Relaxed surfaces of AuSi17Ta36C18 (R3m)

Miller indices refer to the conventional cell with roughly a = 9.6 Å, c = 37.2 Å. A slab's termination, or an adsorbate's site, needn't be the most stable one. Unless it was free, the lattice is the bulk crystal's, which may come from another functional.

A (10-11) slab (2 Au, 36 C, 34 Si and 72 Ta atoms), relaxed in r2SCAN with the first 75 atoms held:
144
Lattice="9.6204 0 0 -4.8102 12.6866 0 0 0 32.1239" pbc="T T F"
Ta -1.624 11.258 11.94
Ta 1.624 11.258 11.94
Ta 4.81 11.147 12.021
Si 1.51 0.607 12.433
Si 4.81 0.61 12.443
Si 8.11 0.607 12.433
C 3.214 3.821 12.667
C 6.406 3.821 12.667
C 0 3.863 12.678
Si -1.582 7.063 12.906
Si 1.582 7.063 12.906
Si 4.81 7.056 12.894
Ta -3.192 9.082 13.393
Ta 0 9.131 13.378
Ta 3.192 9.082 13.393
Ta 1.604 2.871 13.833
Ta 8.016 2.871 13.833
Ta 4.81 2.855 13.859
C -1.6 10.49 14.02
C 1.6 10.49 14.02
C 4.81 10.445 14.051
Ta 0 5.403 14.214
Ta 3.205 5.427 14.193
Ta 6.415 5.427 14.193
Ta -3.21 11.841 14.669
Ta 3.21 11.841 14.669
Ta 0 11.873 14.684
Si 0 1.217 15.153
Si 3.169 1.236 15.237
Si 6.451 1.236 15.237
C -1.59 4.466 15.365
C 1.59 4.466 15.365
C 4.81 4.474 15.358
Si 0 7.663 15.579
Si 3.193 7.65 15.599
Si 6.428 7.65 15.599
Ta -1.6 9.686 16.085
Ta 1.6 9.686 16.085
Ta 4.81 9.688 16.099
Ta 0 3.479 16.544
Ta 3.173 3.574 16.502
Ta 6.447 3.574 16.502
C -3.223 11.047 16.733
C 3.223 11.047 16.733
C 0 11.05 16.73
Ta -1.589 6.04 16.924
Ta 1.589 6.04 16.924
Ta 4.81 6.06 16.913
Ta -1.641 12.349 17.378
Ta 1.641 12.349 17.378
Ta 4.81 12.447 17.374
Si 1.659 1.808 17.79
Si 7.962 1.808 17.79
Au 4.81 1.822 17.864
C 0 5.04 18.1
C 3.196 5.086 18.086
C 6.424 5.086 18.086
Si -1.603 8.272 18.315
Si 1.603 8.272 18.315
Si 4.81 8.264 18.333
Ta -3.217 10.299 18.819
Ta 0 10.288 18.811
Ta 3.217 10.299 18.819
Ta 1.622 4.064 19.247
Ta 7.999 4.064 19.247
Ta 4.81 4.195 19.269
C 4.81 11.707 19.445
C -1.613 11.662 19.457
C 1.613 11.662 19.457
Ta 0 6.611 19.636
Ta 3.194 6.648 19.637
Ta 6.426 6.648 19.637
Ta 1.624 0.395 20.069
Ta 7.997 0.395 20.069
Ta 4.81 0.284 20.15
Si -1.654 5.808 7.514
Si 1.654 5.808 7.514
Si 4.81 5.809 7.526
Ta 0 7.778 8.136
Ta 3.219 7.833 8.142
Ta 6.401 7.833 8.142
C -1.602 9.205 8.542
C 1.602 9.205 8.542
C 4.81 9.263 8.556
Ta 0 4.303 8.931
Ta 3.215 4.262 8.945
Ta 6.405 4.262 8.945
Ta -3.134 10.518 9.289
Ta 0 10.486 9.295
Ta 3.134 10.518 9.289
Au 4.81 12.673 9.295
Si -1.368 12.666 9.567
Si 1.368 12.666 9.567
C 1.602 3.2 9.912
C 4.81 3.19 9.935
C 8.018 3.2 9.912
Si 3.221 6.435 10.234
Si 6.4 6.435 10.234
Si 0 6.434 10.258
Ta -1.603 8.442 10.733
Ta 1.603 8.442 10.733
Ta 4.81 8.465 10.721
Ta 3.196 2.225 11.077
Ta 6.424 2.225 11.077
Ta 0 2.35 11.123
C -3.195 9.852 11.322
C 0 9.867 11.331
C 3.195 9.852 11.322
Ta -1.622 4.831 11.54
Ta 1.622 4.831 11.54
Ta 4.81 4.795 11.547
Si 0 2.435 20.533
Si 3.315 2.441 20.551
Si 6.306 2.441 20.551
C -1.603 5.61 20.794
C 1.603 5.61 20.794
C 4.81 5.668 20.816
Si -3.218 8.929 21.189
Si 0 8.915 21.168
Si 3.218 8.929 21.189
Ta -1.613 11.017 21.515
Ta 1.613 11.017 21.515
Ta 4.81 11.057 21.489
Ta 0 4.582 21.947
Ta 3.21 4.598 21.952
Ta 6.41 4.598 21.952
C -3.212 12.337 22.242
C 3.212 12.337 22.242
Ta -1.601 7.122 22.299
Ta 1.601 7.122 22.299
Ta 4.81 7.131 22.317
C 0 12.277 22.335
Ta 3.22 1.027 22.622
Ta 6.401 1.027 22.622
Ta 0 1.067 22.604
C 0 6.274 23.524
C 3.202 6.284 23.542
C 6.418 6.284 23.542
Si 1.643 2.942 23.661
Si 4.81 2.937 23.673
Si 7.977 2.942 23.661
Ta -1.601 5.275 24.481
Ta 1.601 5.275 24.481
Ta 4.81 5.274 24.483

A (01-12) slab (2 Au, 36 C, 34 Si and 72 Ta atoms), relaxed in r2SCAN with the first 54 atoms held:
144
Lattice="9.6204 0 0 0 13.5679 0 0 0 30.2459" pbc="T T F"
Ta 0 0.532 12.521
Ta 3.211 0.539 12.508
Ta 6.41 0.539 12.508
Ta 1.6 3.112 12.666
Ta 4.81 3.13 12.697
Ta 8.02 3.112 12.666
Si 3.207 11.639 13.446
Si 6.413 11.639 13.446
Ta 1.616 9.547 13.532
Ta 4.81 9.517 13.509
Ta 8.004 9.547 13.532
Si 0 11.621 13.456
C 1.587 1.24 13.842
C 4.81 1.245 13.843
C 8.033 1.24 13.842
C 3.214 8.049 13.859
C 6.406 8.049 13.859
C 0 8.076 13.893
Ta 1.604 6.589 14.223
Ta 4.81 6.561 14.235
Ta 8.016 6.589 14.223
Si 0 4.474 14.289
Si 3.169 4.439 14.368
Si 6.451 4.439 14.368
Ta 3.17 1.896 15.139
Ta 6.451 1.896 15.139
Ta 1.593 12.959 15.065
Ta 4.81 12.956 15.051
Ta 8.028 12.959 15.065
Ta 0 1.978 15.195
Ta 0 8.388 16.046
Ta 3.205 8.42 16.043
Ta 6.415 8.42 16.043
Si 1.582 10.501 15.993
Si 4.81 10.502 15.979
Si 8.038 10.501 15.993
C 0 0.144 16.409
C 3.197 0.101 16.392
C 6.424 0.101 16.392
C 1.59 6.948 16.406
C 8.03 6.948 16.406
C 4.81 6.959 16.405
Au 4.81 3.335 16.822
Si 1.659 3.368 16.754
Si 7.962 3.368 16.754
Ta 0 5.451 16.759
Ta 3.173 5.553 16.782
Ta 6.447 5.553 16.782
Ta 3.192 11.825 17.592
Ta 6.428 11.825 17.592
Ta 0 11.873 17.61
Ta 4.81 0.733 17.731
Ta 1.624 0.87 17.733
Ta 7.997 0.87 17.733
Ta 0 2.81 7.661
Ta 3.187 2.822 7.671
Ta 6.433 2.822 7.671
Si 0 0.352 7.982
Si 3.199 0.357 7.974
Si 6.421 0.357 7.974
Ta 1.593 11.821 8.643
Ta 4.81 11.849 8.635
Ta 8.027 11.821 8.643
C 0 10.346 8.741
C 3.207 10.402 8.738
C 6.413 10.402 8.738
C 1.593 3.612 8.798
C 4.81 3.568 8.801
C 8.027 3.612 8.798
Au 0 6.853 8.797
Si 3.453 6.792 9.072
Si 6.167 6.792 9.072
Ta 1.675 8.977 9.223
Ta 4.81 8.998 9.243
Ta 7.945 8.977 9.223
Ta 1.618 1.639 10.002
Ta 8.002 1.639 10.002
Ta 4.81 1.659 10.017
Ta 3.201 4.287 10.132
Ta 6.419 4.287 10.132
Ta 0 4.191 10.166
Si 1.595 12.786 10.916
Si 4.81 12.794 10.911
Si 8.025 12.786 10.916
Ta 0 10.671 11.051
Ta 3.205 10.691 11.058
Ta 6.416 10.691 11.058
C 0 2.375 11.323
C 3.217 2.397 11.335
C 6.403 2.397 11.335
C 1.611 9.177 11.355
C 4.81 9.185 11.365
C 8.01 9.177 11.355
Ta 0 7.727 11.749
Ta 3.203 7.694 11.696
Ta 6.417 7.694 11.696
Si 1.558 5.621 11.757
Si 4.81 5.616 11.76
Si 8.062 5.621 11.757
Si 0 9.384 18.529
Si 3.182 9.366 18.532
Si 6.438 9.366 18.532
Ta 1.588 7.295 18.59
Ta 4.81 7.327 18.614
Ta 8.032 7.295 18.59
C 0 5.788 18.914
C 3.194 5.844 18.95
C 6.426 5.844 18.95
C 4.81 12.522 18.939
C 1.605 12.592 18.939
C 8.015 12.592 18.939
Ta 1.623 4.298 19.179
Ta 7.997 4.298 19.179
Si 0 2.202 19.287
Si 3.326 2.191 19.315
Si 6.295 2.191 19.315
Ta 4.81 4.414 19.315
Ta 1.59 10.711 20.167
Ta 4.81 10.683 20.164
Ta 8.03 10.711 20.167
Ta 3.211 13.33 20.242
Ta 6.409 13.33 20.242
Ta 0 13.363 20.244
Ta 0 6.021 21.036
Ta 3.18 6.069 21.084
Ta 6.44 6.069 21.084
Si 1.514 8.201 21.215
Si 4.81 8.184 21.24
Si 8.106 8.201 21.215
C 1.592 4.601 21.48
C 8.028 4.601 21.48
C 3.21 11.401 21.478
C 6.411 11.401 21.478
C 0 11.454 21.491
Ta 0 3.131 21.563
Ta 3.222 3.18 21.595
Ta 6.398 3.18 21.595
C 4.81 4.659 21.581
Si 1.679 1.083 22.242
Si 7.941 1.083 22.242
Si 4.81 1.083 22.275
Ta 1.624 12.206 22.614
Ta 4.81 12.188 22.609
Ta 7.996 12.206 22.614

A (0001) slab (1 Au, 18 C, 17 Si and 36 Ta atoms), relaxed in r2SCAN with the first 27 atoms held:
72
Lattice="9.6204 0 0 -4.8102 8.3315 0 0 0 25.4032" pbc="T T F"
C 3.214 1.856 10.538
C 6.406 1.856 10.538
C 4.81 4.62 10.538
C 0 1.836 10.577
C -1.614 4.622 10.586
C 1.614 4.622 10.586
C -3.22 7.413 10.577
C 0 7.418 10.586
C 3.22 7.413 10.577
Ta 0 0 11.742
Ta 4.81 2.777 11.734
Ta 3.205 0.016 11.771
Ta 6.415 0.016 11.771
Ta 1.616 2.768 11.771
Ta 8.004 2.768 11.771
Ta 3.221 5.548 11.771
Ta 6.399 5.548 11.771
Ta 0 5.554 11.793
Si 1.582 0.913 13.649
Si 4.81 0.926 13.644
Si 8.038 0.913 13.649
Si 0 3.687 13.632
Si 3.207 3.703 13.644
Si 6.413 3.703 13.644
Si -1.617 6.488 13.632
Si 1.617 6.488 13.632
Si 4.81 6.505 13.649
Si 0 0 7.159
Si -1.227 2.622 7.342
Si 1.227 2.622 7.342
Si -3.153 5.958 7.342
Si 3.153 5.958 7.342
Si -1.926 8.083 7.342
Si 1.926 8.083 7.342
Au 0 5.554 7.384
Si 4.81 2.777 7.485
Ta 4.81 0.903 9.292
Ta 3.187 3.714 9.292
Ta 6.433 3.714 9.292
Ta 1.608 0.929 9.397
Ta 8.012 0.929 9.397
Ta 4.81 6.474 9.397
Ta 0 3.69 9.465
Ta -1.614 6.486 9.465
Ta 1.614 6.486 9.465
Ta 0 0 15.53
Ta 3.205 0 15.512
Ta 6.416 0 15.512
Ta -1.602 2.775 15.512
Ta 1.602 2.775 15.512
Ta 4.81 2.777 15.519
Ta -3.208 5.556 15.512
Ta 0 5.554 15.502
Ta 3.208 5.556 15.512
C 0 1.857 16.74
C 3.205 1.85 16.736
C 6.416 1.85 16.736
C -1.598 4.632 16.727
C 1.598 4.632 16.727
C 4.81 4.631 16.736
C -3.202 7.403 16.74
C 0 7.399 16.727
C 3.202 7.403 16.74
Ta 1.605 0.927 17.847
Ta 4.81 0.922 17.842
Ta 8.015 0.927 17.847
Ta 0 3.706 17.845
Ta 3.204 3.705 17.842
Ta 6.417 3.705 17.842
Ta -1.601 6.479 17.845
Ta 1.601 6.479 17.845
Ta 4.81 6.478 17.847

A (10-14) slab (2 Au, 36 C, 34 Si and 72 Ta atoms), relaxed in r2SCAN with the first 48 atoms held:
144
Lattice="9.6204 0 0 0 16.6325 0 0 0 26.6733" pbc="T T F"
Si 0 3.71 11.64
Si 3.169 3.768 11.704
Si 6.451 3.768 11.704
Ta 0 6.364 11.748
Ta 3.173 6.426 11.664
Ta 6.447 6.426 11.664
Ta 1.6 1.674 12.226
Ta 4.81 1.71 12.223
Ta 8.02 1.674 12.226
C 3.21 0.179 12.319
C 6.41 0.179 12.319
C 0 8.486 12.342
C 3.196 8.52 12.308
C 6.424 8.52 12.308
C 0 0.154 12.369
Ta 4.81 15.311 12.424
Ta 1.618 15.276 12.461
Ta 8.002 15.276 12.461
Ta 0 10.607 12.914
Ta 3.194 10.64 12.897
Ta 6.426 10.64 12.897
Si 0 13.265 13.016
Si 3.228 13.277 13.023
Si 6.392 13.277 13.023
Si 1.659 5.515 13.651
Si 7.962 5.515 13.651
Au 4.81 5.564 13.708
Ta 1.622 8.195 13.82
Ta 7.999 8.195 13.82
Ta 4.81 8.32 13.775
Ta 3.17 3.441 14.34
Ta 6.451 3.441 14.34
Ta 0 3.525 14.289
C 1.587 1.99 14.415
C 4.81 1.992 14.41
C 8.033 1.99 14.415
C 1.596 10.332 14.399
C 8.025 10.332 14.399
C 4.81 10.374 14.388
Ta 0 0.495 14.525
Ta 3.211 0.486 14.514
Ta 6.41 0.486 14.514
Ta 1.605 12.478 14.945
Ta 8.015 12.478 14.945
Ta 4.81 12.468 14.976
Si 1.617 15.106 15.085
Si 4.81 15.107 15.062
Si 8.003 15.106 15.085
Au 0 16.589 7.332
Si 3.499 0.075 7.42
Si 6.121 0.075 7.42
Ta 0 2.974 7.686
Ta 2.923 2.689 7.903
Ta 6.697 2.689 7.903
C 0 4.901 8.224
C 3.214 13.04 8.161
C 6.406 13.04 8.161
C 0 13.09 8.151
Ta 1.662 14.545 8.192
Ta 7.959 14.545 8.192
Ta 4.81 14.553 8.195
C 3.21 4.748 8.27
C 6.41 4.748 8.27
Si 0 9.444 8.475
Si 3.16 9.393 8.485
Si 6.461 9.393 8.485
Ta 1.592 11.641 8.509
Ta 4.81 11.614 8.52
Ta 8.028 11.641 8.509
Ta 3.204 6.791 8.815
Ta 6.416 6.791 8.815
Ta 0 6.891 8.847
Si 4.81 1.858 9.472
Si 1.374 1.874 9.595
Si 8.246 1.874 9.595
Ta 1.582 4.528 9.691
Ta 4.81 4.455 9.665
Ta 8.039 4.528 9.691
C 1.588 6.704 10.213
C 4.81 6.651 10.197
C 8.032 6.704 10.213
Ta 3.187 16.522 10.155
Ta 6.434 16.522 10.155
C 1.631 14.968 10.284
C 4.81 14.998 10.283
C 7.989 14.968 10.284
Ta 0 16.415 10.258
Ta 0 13.471 10.436
Ta 3.211 13.461 10.454
Ta 6.41 13.461 10.454
Ta 1.592 8.833 10.804
Ta 4.81 8.82 10.769
Ta 8.028 8.833 10.804
Si 1.588 11.422 10.978
Si 4.81 11.412 10.981
Si 8.033 11.422 10.978
Si 0 7.397 15.71
Si 3.327 7.409 15.733
Si 6.293 7.409 15.733
Ta 0 10.013 15.907
Ta 3.207 10.034 15.903
Ta 6.414 10.034 15.903
Ta 1.629 5.359 16.247
Ta 7.991 5.359 16.247
C 0 3.864 16.436
Ta 4.81 5.268 16.416
C 3.201 3.798 16.502
C 6.419 3.798 16.502
C 0 12.147 16.465
C 3.207 12.169 16.478
C 6.414 12.169 16.478
Ta 1.582 2.325 16.591
Ta 4.81 2.266 16.639
Ta 8.038 2.325 16.591
Ta 0 14.311 17.029
Si 0 0.281 17.123
Ta 3.198 14.335 17.053
Ta 6.423 14.335 17.053
Si 3.137 0.295 17.176
Si 6.484 0.295 17.176
Ta 1.604 11.998 17.855
Ta 4.81 12.015 17.867
Ta 8.017 11.998 17.855
Ta 0 7.205 18.16
Ta 3.224 7.165 18.208
Ta 6.397 7.165 18.208
Si 1.664 9.414 18.199
Si 4.81 9.424 18.222
Si 7.956 9.414 18.199
C 4.81 14.063 18.442
Ta 0 4.278 18.536
C 1.594 5.771 18.532
C 8.027 5.771 18.532
C 1.605 14.014 18.454
C 8.015 14.014 18.454
Ta 3.173 4.233 18.6
Ta 6.447 4.233 18.6
C 4.81 5.724 18.64
Ta 4.81 16.137 18.828
Ta 1.497 16.066 18.902
Ta 8.123 16.066 18.902
Si 1.364 2.165 19.366
Si 4.81 2.189 19.364
Si 8.257 2.165 19.366
